Relaxed structures from a DFT study of V on Ni's site at the antiphase boundary on (110) in NiAl (Pm-3m)

They can include metastable forms and reference structures, such as a clean host or a free molecule. Learned potentials proposed many of the starting structures, and made any amorphous part.

A guest at one site (Al72Ni71V, net moment 2.6 μB), relaxed in r2SCAN:
144
Lattice="0 8.1003 0 -8.5917 0 0 -1.4319 -2.842 24.3886" pbc="T T T"
Al -7.118 0.418 0.878
Al -4.301 0.418 0.936
Al -1.483 0.419 0.878
Ni -5.717 2.452 0.936
Ni -2.887 2.452 0.935
Al -7.161 4.468 0.949
Al -4.301 4.469 0.941
Al -1.441 4.468 0.949
Ni -5.716 6.486 0.934
Ni -2.885 6.486 0.934
Ni -8.597 2.419 0.978
Ni -8.597 6.518 0.975
V -8.597 0.416 2.977
Ni -5.738 0.414 2.981
Ni -2.865 0.414 2.98
Al -4.301 2.435 2.979
Al -7.112 2.502 2.979
Al -1.49 2.501 2.979
Ni -8.597 4.465 2.98
Ni -5.702 4.465 2.981
Ni -2.9 4.465 2.979
Al -7.113 6.431 2.978
Al -1.489 6.431 2.977
Al -4.301 6.498 2.978
Al -4.301 0.421 5.026
Ni -8.597 2.422 4.978
Ni -5.717 2.454 5.021
Ni -2.887 2.454 5.021
Al -7.161 4.471 5.012
Al -4.301 4.472 5.02
Al -1.442 4.471 5.012
Ni -8.598 6.519 4.977
Ni -5.717 6.489 5.018
Ni -2.884 6.49 5.018
Al -7.121 0.422 5.083
Al -1.482 0.422 5.083
Al -7.168 2.456 7.039
Al -4.301 2.452 7.048
Al -1.435 2.456 7.039
Ni -8.598 4.482 6.995
Ni -5.73 4.483 7.043
Ni -2.875 4.482 7.044
Al -7.167 6.496 7.037
Al -4.301 6.501 7.046
Al -1.435 6.495 7.038
Ni -8.598 0.431 7.082
Ni -5.727 0.433 7.074
Ni -2.878 0.433 7.075
Al -7.164 0.404 9.088
Al -4.301 0.405 9.093
Al -1.438 0.404 9.088
Ni -8.598 2.424 9.066
Ni -5.737 2.43 9.066
Ni -2.865 2.43 9.066
Al -7.172 4.454 9.062
Al -4.301 4.454 9.074
Al -1.43 4.455 9.062
Ni -8.597 6.485 9.062
Ni -5.737 6.478 9.064
Ni -2.866 6.478 9.064
Al -7.167 2.43 11.047
Al -4.301 2.429 11.047
Al -1.436 2.43 11.048
Al -7.167 6.477 11.045
Al -4.301 6.476 11.045
Al -1.436 6.477 11.044
Ni -8.596 0.396 11.094
Ni -5.733 0.395 11.091
Ni -2.868 0.396 11.091
Ni -8.596 4.448 11.074
Ni -5.736 4.447 11.073
Ni -2.865 4.448 11.073
Ni -7.166 -0.38 13.205
Ni -4.301 -0.377 13.203
Ni -1.435 -0.38 13.204
Al -8.596 1.643 13.241
Al -5.733 1.643 13.24
Al -2.867 1.643 13.24
Ni -7.164 3.676 13.201
Ni -4.3 3.676 13.197
Ni -1.438 3.676 13.2
Al -8.596 5.692 13.234
Al -5.732 5.693 13.233
Al -2.868 5.693 13.234
Al -8.597 -0.383 15.207
Al -5.732 -0.384 15.206
Al -2.867 -0.383 15.206
Ni -7.163 1.643 15.223
Ni -4.299 1.64 15.223
Ni -1.436 1.644 15.225
Al -8.596 3.666 15.205
Al -5.732 3.666 15.204
Al -2.868 3.666 15.204
Ni -7.163 5.693 15.215
Ni -4.301 5.69 15.216
Ni -1.436 5.693 15.215
Ni -7.163 -0.414 17.229
Ni -4.3 -0.412 17.23
Ni -1.436 -0.417 17.231
Al -8.597 1.618 17.245
Al -5.732 1.619 17.247
Al -2.867 1.618 17.245
Ni -7.163 3.637 17.228
Ni -4.3 3.637 17.227
Ni -1.436 3.64 17.23
Al -8.595 5.669 17.235
Al -5.732 5.668 17.237
Al -2.869 5.669 17.235
Ni -1.436 5.673 19.249
Al -8.596 -0.402 19.255
Al -5.733 -0.401 19.255
Al -2.867 -0.401 19.255
Ni -7.168 1.622 19.272
Ni -4.297 1.624 19.271
Ni -1.436 1.623 19.274
Al -8.596 3.646 19.254
Al -5.732 3.647 19.254
Al -2.868 3.646 19.254
Ni -7.165 5.672 19.253
Ni -4.3 5.674 19.254
Al -8.595 -2.422 21.27
Al -5.733 -2.422 21.265
Al -2.87 -2.422 21.27
Ni -7.168 -0.393 21.277
Ni -4.297 -0.393 21.276
Ni -1.437 -0.4 21.278
Al -8.603 1.629 21.296
Al -5.733 1.629 21.284
Al -2.862 1.628 21.295
Ni -7.168 3.654 21.276
Ni -4.297 3.653 21.276
Ni -1.437 3.66 21.274
Ni -7.156 -2.423 23.278
Ni -4.309 -2.424 23.279
Ni -1.436 -2.424 23.272
Al -8.599 -0.394 23.304
Al -5.733 -0.397 23.296
Al -2.867 -0.394 23.304
Ni -7.161 1.627 23.31
Ni -4.304 1.627 23.31
Al -8.599 3.647 23.303
Al -2.866 3.647 23.303
Al -5.733 3.652 23.295
Ni -1.437 1.626 23.356

A guest at one site (Al72Ni71V, net moment 2.4 μB), relaxed in r2SCAN:
144
Lattice="0 8.1003 0 -8.5917 0 0 -1.4319 -2.842 24.3886" pbc="T T T"
Al -7.165 0.414 0.947
Al -4.3 0.414 0.947
Al -1.438 0.414 0.946
Ni -8.598 2.436 0.954
Ni -5.732 2.439 0.952
Ni -2.869 2.44 0.955
Al -7.165 4.463 0.953
Al -4.301 4.464 0.954
Al -1.437 4.463 0.952
Ni -8.597 6.489 0.951
Ni -5.733 6.488 0.95
Ni -2.869 6.488 0.951
Ni -8.597 0.403 2.965
Ni -5.733 0.401 2.966
Ni -2.869 0.402 2.968
Al -7.165 2.428 2.974
Al -4.302 2.429 2.974
Al -1.436 2.429 2.974
Ni -8.597 4.453 2.978
Ni -5.737 4.451 2.978
Ni -2.866 4.453 2.978
Al -7.166 6.479 2.97
Al -4.301 6.478 2.97
Al -1.436 6.479 2.97
Al -7.165 0.4 4.991
Al -4.302 0.399 4.989
Al -1.438 0.4 4.991
Ni -8.597 2.423 4.994
Ni -5.736 2.426 4.994
Ni -2.867 2.425 4.992
Al -7.17 4.449 5.006
Al -4.302 4.449 4.996
Al -1.433 4.449 5.006
Ni -8.597 6.478 4.987
Ni -5.738 6.473 4.983
Ni -2.865 6.472 4.983
Ni -8.598 0.396 7.008
Ni -5.732 0.4 7.013
Ni -2.872 0.4 7.013
Al -7.166 2.421 7.018
Al -4.302 2.418 7.014
Al -1.437 2.421 7.018
Ni -2.876 4.449 7.025
Ni -5.728 4.45 7.024
Al -7.17 6.464 7.012
Al -4.302 6.472 6.995
Al -1.433 6.464 7.012
Ni -8.598 4.443 7.059
Al -7.137 0.368 9.014
Al -1.466 0.369 9.013
Ni -5.726 2.401 9.044
Ni -2.878 2.402 9.044
Al -4.302 4.416 9.049
Ni -5.712 6.438 9.013
Ni -2.89 6.439 9.013
Al -4.302 0.374 9.053
Ni -8.597 2.372 9.064
Al -7.159 4.415 9.053
Al -1.444 4.414 9.053
Ni -8.599 6.45 9.068
Al -4.302 2.38 11.039
Al -7.155 2.456 11.047
Al -1.449 2.456 11.046
Al -7.077 6.356 11.014
Al -1.526 6.357 11.015
Al -4.302 6.461 11.028
Ni -5.753 0.373 11.076
Ni -2.85 0.373 11.075
Ni -8.597 4.44 11.067
Ni -5.691 4.407 11.077
Ni -2.911 4.407 11.078
V -8.598 0.281 11.177
Ni -7.168 -0.364 13.193
Ni -1.432 -0.365 13.193
Ni -4.3 -0.348 13.194
Al -5.754 1.658 13.241
Al -2.844 1.658 13.24
Ni -7.142 3.743 13.205
Ni -4.3 3.661 13.207
Ni -1.459 3.742 13.205
Al -8.595 5.742 13.219
Al -8.595 1.75 13.314
Al -5.706 5.715 13.25
Al -2.893 5.715 13.251
Al -8.596 -0.344 15.21
Al -5.728 -0.347 15.217
Al -2.872 -0.348 15.217
Ni -4.299 1.673 15.221
Al -8.596 3.718 15.215
Al -5.728 3.699 15.219
Al -2.871 3.699 15.219
Ni -7.155 5.733 15.233
Ni -4.3 5.724 15.239
Ni -1.444 5.732 15.234
Ni -7.153 1.688 15.256
Ni -1.447 1.687 15.256
Ni -7.164 -0.378 17.236
Ni -4.299 -0.377 17.24
Ni -1.434 -0.378 17.237
Ni -7.16 3.684 17.243
Ni -4.299 3.672 17.249
Ni -1.439 3.683 17.243
Al -8.596 1.659 17.26
Al -5.727 1.653 17.26
Al -2.872 1.652 17.26
Al -8.596 5.706 17.251
Al -5.73 5.705 17.257
Al -2.869 5.705 17.256
Al -8.596 -0.38 19.268
Al -5.733 -0.38 19.268
Al -2.867 -0.379 19.268
Ni -7.164 1.644 19.28
Ni -4.3 1.646 19.283
Ni -1.435 1.644 19.279
Al -8.596 3.669 19.271
Al -5.733 3.67 19.272
Al -2.867 3.67 19.272
Ni -7.166 5.691 19.272
Ni -4.299 5.697 19.279
Ni -1.435 5.692 19.272
Al -8.596 -2.409 21.293
Al -5.733 -2.408 21.293
Al -2.868 -2.407 21.294
Ni -7.166 -0.385 21.294
Ni -4.3 -0.38 21.293
Ni -1.435 -0.385 21.293
Al -8.597 1.641 21.298
Al -5.735 1.641 21.298
Al -2.866 1.641 21.298
Ni -7.165 3.668 21.298
Ni -4.3 3.668 21.292
Ni -1.436 3.669 21.297
Ni -7.164 -2.416 23.311
Ni -4.301 -2.418 23.312
Ni -1.436 -2.416 23.312
Al -8.597 -0.391 23.317
Al -5.732 -0.392 23.317
Al -2.868 -0.392 23.317
Ni -7.164 1.636 23.319
Ni -4.301 1.632 23.317
Ni -1.437 1.635 23.321
Al -8.597 3.658 23.317
Al -5.732 3.658 23.317
Al -2.869 3.657 23.317

A guest at one site (Al72Ni71V, net moment 2.7 μB), relaxed in r2SCAN:
144
Lattice="0 8.1003 0 -8.5917 0 0 -1.4319 -2.842 24.3886" pbc="T T T"
Al -7.165 0.415 0.945
Al -4.301 0.415 0.944
Al -1.436 0.415 0.945
Ni -8.597 2.44 0.93
Ni -5.734 2.442 0.935
Ni -2.868 2.443 0.936
Al -7.166 4.468 0.946
Al -4.301 4.469 0.945
Al -1.436 4.469 0.946
Ni -8.597 6.491 0.958
Ni -5.737 6.492 0.958
Ni -2.866 6.492 0.957
Al -4.301 2.441 2.946
Ni -8.596 0.421 2.964
Ni -5.736 0.413 2.965
Ni -2.866 0.413 2.965
Al -7.164 2.442 2.953
Al -1.437 2.442 2.953
Ni -8.597 4.463 2.968
Ni -5.736 4.467 2.966
Ni -2.866 4.466 2.965
Al -7.17 6.492 2.983
Al -4.301 6.491 2.973
Al -1.431 6.492 2.983
Al -7.165 0.415 4.99
Al -4.301 0.419 4.987
Al -1.437 0.415 4.99
Ni -8.596 2.445 4.954
Ni -5.722 2.445 4.955
Ni -2.881 2.444 4.955
Al -7.166 4.477 4.993
Al -4.301 4.473 4.987
Al -1.437 4.476 4.993
Ni -8.598 6.496 5.047
Ni -5.728 6.496 5
Ni -2.873 6.496 5
Al -7.111 2.451 6.938
Al -1.492 2.451 6.937
Ni -8.598 0.444 7.043
Ni -5.719 0.423 7.017
Ni -2.883 0.423 7.016
Al -4.301 2.45 7.003
Ni -5.715 4.49 7.018
Ni -2.889 4.49 7.018
Al -7.159 6.496 7.027
Al -4.302 6.502 7.022
Al -1.443 6.496 7.027
Ni -8.597 4.45 7.058
V -8.598 2.423 9.01
Ni -5.738 2.429 9.045
Ni -2.865 2.43 9.044
Al -7.113 0.346 9.068
Al -1.489 0.345 9.068
Al -4.301 0.41 9.066
Al -7.118 4.51 9.071
Al -4.301 4.451 9.066
Al -1.485 4.511 9.072
Ni -8.597 6.481 9.056
Ni -5.708 6.479 9.067
Ni -2.895 6.479 9.066
Ni -8.597 0.441 11.049
Al -4.301 2.431 11.046
Ni -5.715 0.392 11.096
Ni -2.885 0.392 11.096
Al -7.129 2.44 11.099
Al -1.474 2.44 11.099
Ni -8.595 4.433 11.057
Ni -5.719 4.464 11.093
Ni -2.884 4.464 11.094
Al -7.175 6.486 11.059
Al -4.301 6.482 11.06
Al -1.428 6.485 11.059
Ni -7.174 -0.369 13.208
Ni -4.302 -0.38 13.219
Ni -1.426 -0.37 13.208
Ni -7.155 3.679 13.223
Ni -4.3 3.675 13.212
Ni -1.447 3.678 13.223
Al -8.596 5.687 13.238
Al -5.733 5.699 13.249
Al -2.867 5.699 13.249
Al -8.596 1.648 13.253
Al -5.726 1.639 13.257
Al -2.874 1.638 13.257
Al -8.596 -0.382 15.216
Al -5.734 -0.384 15.218
Al -2.866 -0.383 15.217
Ni -7.163 1.642 15.236
Ni -4.3 1.643 15.235
Ni -1.437 1.643 15.236
Al -8.596 3.669 15.219
Al -5.731 3.669 15.221
Al -2.869 3.669 15.221
Ni -7.166 5.697 15.227
Ni -4.299 5.693 15.233
Ni -1.434 5.698 15.227
Ni -7.165 -0.418 17.239
Ni -4.299 -0.413 17.24
Ni -1.435 -0.418 17.24
Ni -7.164 3.633 17.243
Ni -4.3 3.637 17.244
Ni -1.435 3.633 17.243
Al -8.596 1.616 17.255
Al -5.732 1.616 17.257
Al -2.868 1.617 17.256
Al -8.596 5.664 17.253
Al -5.734 5.667 17.253
Al -2.867 5.666 17.253
Al -8.596 -0.405 19.265
Al -5.732 -0.405 19.264
Al -2.869 -0.404 19.266
Ni -7.165 1.619 19.277
Ni -4.3 1.622 19.277
Ni -1.436 1.618 19.275
Al -8.597 3.646 19.27
Al -5.733 3.646 19.269
Al -2.866 3.646 19.27
Ni -7.164 5.671 19.276
Ni -4.3 5.67 19.273
Ni -1.437 5.672 19.274
Al -8.597 -2.423 21.292
Al -5.732 -2.423 21.291
Al -2.868 -2.423 21.292
Ni -7.164 -0.394 21.286
Ni -4.302 -0.397 21.287
Ni -1.437 -0.394 21.286
Al -8.597 1.63 21.293
Al -5.732 1.628 21.293
Al -2.868 1.629 21.293
Ni -7.164 3.656 21.294
Ni -4.301 3.653 21.293
Ni -1.437 3.657 21.297
Ni -7.164 -2.425 23.31
Ni -4.3 -2.425 23.31
Ni -1.437 -2.423 23.312
Al -8.596 -0.4 23.306
Al -5.732 -0.4 23.308
Al -2.87 -0.399 23.306
Ni -7.164 1.625 23.31
Ni -4.301 1.626 23.312
Ni -1.437 1.621 23.313
Al -8.597 3.65 23.317
Al -5.733 3.651 23.319
Al -2.868 3.65 23.317

A guest at one site (Al72Ni71V, net moment 2.6 μB), relaxed in r2SCAN:
144
Lattice="0 8.1003 0 -8.5917 0 0 -1.4319 -2.842 24.3886" pbc="T T T"
Al -7.163 0.418 0.934
Al -4.301 0.418 0.929
Al -1.438 0.418 0.934
Ni -8.597 2.436 0.94
Ni -5.737 2.446 0.943
Ni -2.864 2.445 0.942
Al -4.301 4.469 0.945
Ni -8.597 6.498 0.941
Ni -5.737 6.492 0.943
Ni -2.865 6.491 0.942
Al -7.172 4.468 0.956
Al -1.43 4.468 0.956
Ni -8.596 0.418 2.941
Ni -5.724 0.418 2.948
Ni -2.877 0.417 2.949
Al -7.169 2.448 2.966
Al -4.3 2.444 2.956
Al -1.433 2.448 2.966
Ni -8.597 4.47 3.021
Ni -5.73 4.467 2.974
Ni -2.871 4.466 2.974
Al -7.167 6.489 2.967
Al -4.301 6.492 2.956
Al -1.434 6.489 2.967
Al -7.119 0.421 4.936
Al -1.482 0.422 4.936
Al -4.301 0.422 4.992
Ni -8.597 2.422 5.027
Ni -5.717 2.453 4.976
Ni -2.886 2.454 4.977
Al -7.16 4.472 5.003
Al -4.301 4.471 4.995
Al -1.442 4.472 5.003
Ni -8.597 6.524 5.026
Ni -5.714 6.489 4.978
Ni -2.886 6.489 4.978
V -8.597 0.421 7.044
Ni -5.74 0.431 7.038
Ni -2.864 0.43 7.037
Al -4.301 2.442 7.024
Al -7.114 2.511 7.025
Al -1.488 2.511 7.025
Ni -8.597 4.481 7.038
Ni -5.701 4.479 7.038
Ni -2.902 4.479 7.037
Al -7.109 6.437 7.026
Al -1.493 6.437 7.026
Al -4.301 6.507 7.025
Ni -8.597 2.405 9.037
Ni -8.597 6.505 9.033
Al -7.114 0.403 9.141
Al -4.301 0.405 9.082
Al -1.489 0.404 9.14
Ni -5.72 2.436 9.07
Ni -2.884 2.436 9.071
Al -7.161 4.455 9.071
Al -4.301 4.452 9.078
Al -1.442 4.455 9.071
Ni -5.715 6.471 9.074
Ni -2.888 6.472 9.074
Al -1.433 2.437 11.05
Ni -8.597 4.46 11.047
Al -7.166 6.473 11.05
Al -1.437 6.473 11.05
Ni -8.597 0.401 11.106
Ni -5.723 0.394 11.109
Ni -2.879 0.393 11.109
Al -7.169 2.437 11.05
Al -4.302 2.429 11.059
Ni -5.73 4.448 11.081
Ni -2.872 4.447 11.081
Al -4.301 6.476 11.058
Ni -7.166 -0.381 13.211
Ni -4.301 -0.375 13.213
Ni -1.437 -0.381 13.211
Al -8.596 1.644 13.246
Al -5.735 1.646 13.249
Al -2.865 1.646 13.249
Ni -7.167 3.683 13.198
Ni -4.302 3.675 13.21
Ni -1.434 3.683 13.197
Al -8.596 5.693 13.238
Al -5.731 5.694 13.244
Al -2.869 5.694 13.243
Al -8.596 -0.385 15.214
Al -5.733 -0.385 15.215
Al -2.868 -0.384 15.214
Ni -7.167 1.639 15.229
Ni -4.3 1.643 15.23
Ni -1.433 1.639 15.228
Al -8.596 3.665 15.209
Al -5.736 3.666 15.21
Al -2.866 3.665 15.209
Ni -7.166 5.689 15.225
Ni -4.299 5.691 15.226
Ni -1.436 5.69 15.225
Ni -7.165 -0.416 17.238
Ni -4.3 -0.412 17.237
Ni -1.435 -0.418 17.236
Ni -7.164 3.637 17.235
Ni -4.299 3.636 17.231
Ni -1.436 3.637 17.234
Al -8.596 5.666 17.247
Al -5.732 5.668 17.246
Al -2.869 5.668 17.248
Al -8.597 1.618 17.252
Al -5.734 1.618 17.25
Al -2.867 1.618 17.25
Al -8.597 -0.401 19.263
Al -5.732 -0.402 19.263
Al -2.868 -0.402 19.263
Ni -7.163 1.624 19.274
Ni -4.3 1.622 19.273
Ni -1.437 1.624 19.274
Al -8.597 3.647 19.262
Al -5.732 3.647 19.261
Al -2.868 3.647 19.262
Ni -7.163 5.674 19.267
Ni -4.302 5.671 19.268
Ni -1.437 5.675 19.267
Al -8.596 -2.422 21.282
Al -5.732 -2.422 21.284
Al -2.87 -2.422 21.282
Ni -7.164 -0.395 21.287
Ni -4.301 -0.394 21.289
Ni -1.437 -0.397 21.289
Al -8.598 1.629 21.291
Al -5.733 1.629 21.293
Al -2.868 1.629 21.291
Ni -7.164 3.655 21.286
Ni -4.301 3.655 21.286
Ni -1.437 3.658 21.289
Ni -7.165 -2.424 23.298
Ni -4.3 -2.423 23.299
Ni -1.437 -2.425 23.295
Al -8.597 -0.398 23.309
Al -5.733 -0.397 23.31
Al -2.868 -0.397 23.309
Ni -7.168 1.626 23.314
Ni -4.298 1.627 23.313
Ni -1.436 1.625 23.316
Al -8.596 3.65 23.309
Al -5.733 3.651 23.31
Al -2.868 3.65 23.309

A guest at one site (Al72Ni71V, net moment 2.6 μB), relaxed in r2SCAN:
144
Lattice="0 8.1003 0 -8.5917 0 0 -1.4319 -2.842 24.3886" pbc="T T T"
Al -7.111 0.354 0.954
Al -4.301 0.422 0.954
Al -1.491 0.354 0.955
V -8.597 2.438 0.951
Ni -5.738 2.44 0.955
Ni -2.864 2.44 0.954
Al -7.112 4.526 0.954
Al -4.301 4.459 0.953
Al -1.49 4.526 0.954
Ni -8.597 6.49 0.955
Ni -5.701 6.49 0.959
Ni -2.901 6.49 0.957
Ni -8.597 0.437 2.957
Ni -5.716 0.404 3.002
Ni -2.885 0.404 3.002
Al -4.301 2.438 2.995
Ni -8.597 4.437 2.959
Ni -5.717 4.469 3
Ni -2.886 4.47 3.001
Al -7.161 6.489 2.983
Al -4.301 6.489 2.992
Al -1.441 6.488 2.983
Al -7.12 2.439 3.052
Al -1.483 2.439 3.052
Al -7.168 0.416 5.021
Al -4.301 0.42 5.031
Al -1.434 0.415 5.021
Ni -8.598 2.446 5.041
Ni -5.724 2.446 5.033
Ni -2.878 2.445 5.034
Al -7.167 4.476 5.021
Al -4.301 4.471 5.03
Al -1.435 4.475 5.021
Ni -8.597 6.494 4.961
Ni -5.73 6.496 5.006
Ni -2.872 6.496 5.006
Al -7.164 2.452 7.046
Al -1.439 2.452 7.046
Al -7.172 6.502 7.024
Al -4.301 6.502 7.034
Al -1.43 6.502 7.023
Ni -8.597 0.439 7.053
Ni -5.738 0.431 7.054
Ni -2.866 0.431 7.052
Al -4.301 2.452 7.051
Ni -8.598 4.478 7.052
Ni -5.737 4.485 7.052
Ni -2.866 4.485 7.052
Al -7.167 0.405 9.073
Al -4.301 0.406 9.073
Al -1.436 0.406 9.073
Ni -8.598 2.432 9.07
Ni -5.735 2.431 9.066
Ni -2.868 2.431 9.068
Al -7.166 4.458 9.074
Al -4.301 4.457 9.074
Al -1.437 4.458 9.074
Ni -8.598 6.482 9.051
Ni -5.736 6.481 9.054
Ni -2.866 6.482 9.052
Al -7.164 2.431 11.046
Al -4.302 2.431 11.045
Al -1.438 2.431 11.047
Al -7.167 6.481 11.039
Al -4.301 6.48 11.037
Al -1.436 6.481 11.039
Ni -8.596 0.404 11.076
Ni -5.733 0.399 11.075
Ni -2.869 0.4 11.077
Ni -8.597 4.448 11.078
Ni -5.733 4.45 11.078
Ni -2.868 4.449 11.079
Ni -7.165 -0.373 13.192
Ni -4.302 -0.375 13.193
Ni -1.435 -0.373 13.192
Al -8.596 1.647 13.235
Al -5.731 1.645 13.234
Al -2.869 1.645 13.235
Ni -7.163 3.677 13.2
Ni -4.301 3.676 13.2
Ni -1.437 3.676 13.202
Al -8.596 5.693 13.231
Al -5.732 5.695 13.231
Al -2.868 5.695 13.231
Al -8.595 -0.383 15.195
Al -5.732 -0.384 15.196
Al -2.869 -0.383 15.194
Ni -7.163 1.642 15.216
Ni -4.3 1.642 15.218
Ni -1.436 1.639 15.218
Al -8.597 3.667 15.205
Al -5.732 3.667 15.207
Al -2.867 3.667 15.205
Ni -7.164 5.692 15.215
Ni -4.3 5.693 15.215
Ni -1.436 5.695 15.216
Ni -7.164 -0.413 17.213
Ni -4.299 -0.413 17.214
Ni -1.436 -0.413 17.211
Al -8.596 1.62 17.238
Al -5.733 1.62 17.238
Al -2.868 1.62 17.238
Ni -7.167 3.637 17.233
Ni -4.297 3.638 17.232
Ni -1.435 3.636 17.235
Al -8.596 5.667 17.237
Al -5.733 5.668 17.237
Al -2.868 5.667 17.237
Al -8.594 -0.403 19.241
Al -5.732 -0.403 19.236
Al -2.87 -0.403 19.241
Ni -7.168 1.624 19.258
Ni -4.297 1.624 19.257
Ni -1.437 1.617 19.257
Al -8.602 3.647 19.265
Al -5.732 3.648 19.255
Al -2.862 3.647 19.265
Ni -7.168 5.671 19.257
Ni -4.297 5.67 19.257
Ni -1.436 5.677 19.256
Ni -1.436 -0.396 21.248
Al -8.599 -2.427 21.279
Al -5.733 -2.423 21.27
Al -2.867 -2.427 21.278
Ni -7.155 -0.395 21.254
Ni -4.31 -0.395 21.255
Al -8.599 1.633 21.279
Al -5.733 1.629 21.27
Al -2.866 1.633 21.279
Ni -7.162 3.655 21.286
Ni -4.303 3.655 21.286
Ni -1.437 3.656 21.331
Al -8.548 -0.399 23.24
Al -2.916 -0.398 23.24
Ni -7.148 -2.432 23.294
Ni -4.316 -2.432 23.294
Ni -1.437 -2.4 23.336
Al -5.733 -0.4 23.299
Ni -7.148 1.633 23.293
Ni -4.318 1.634 23.292
Ni -1.436 1.6 23.338
Al -8.591 3.651 23.313
Al -5.733 3.651 23.305
Al -2.873 3.651 23.313
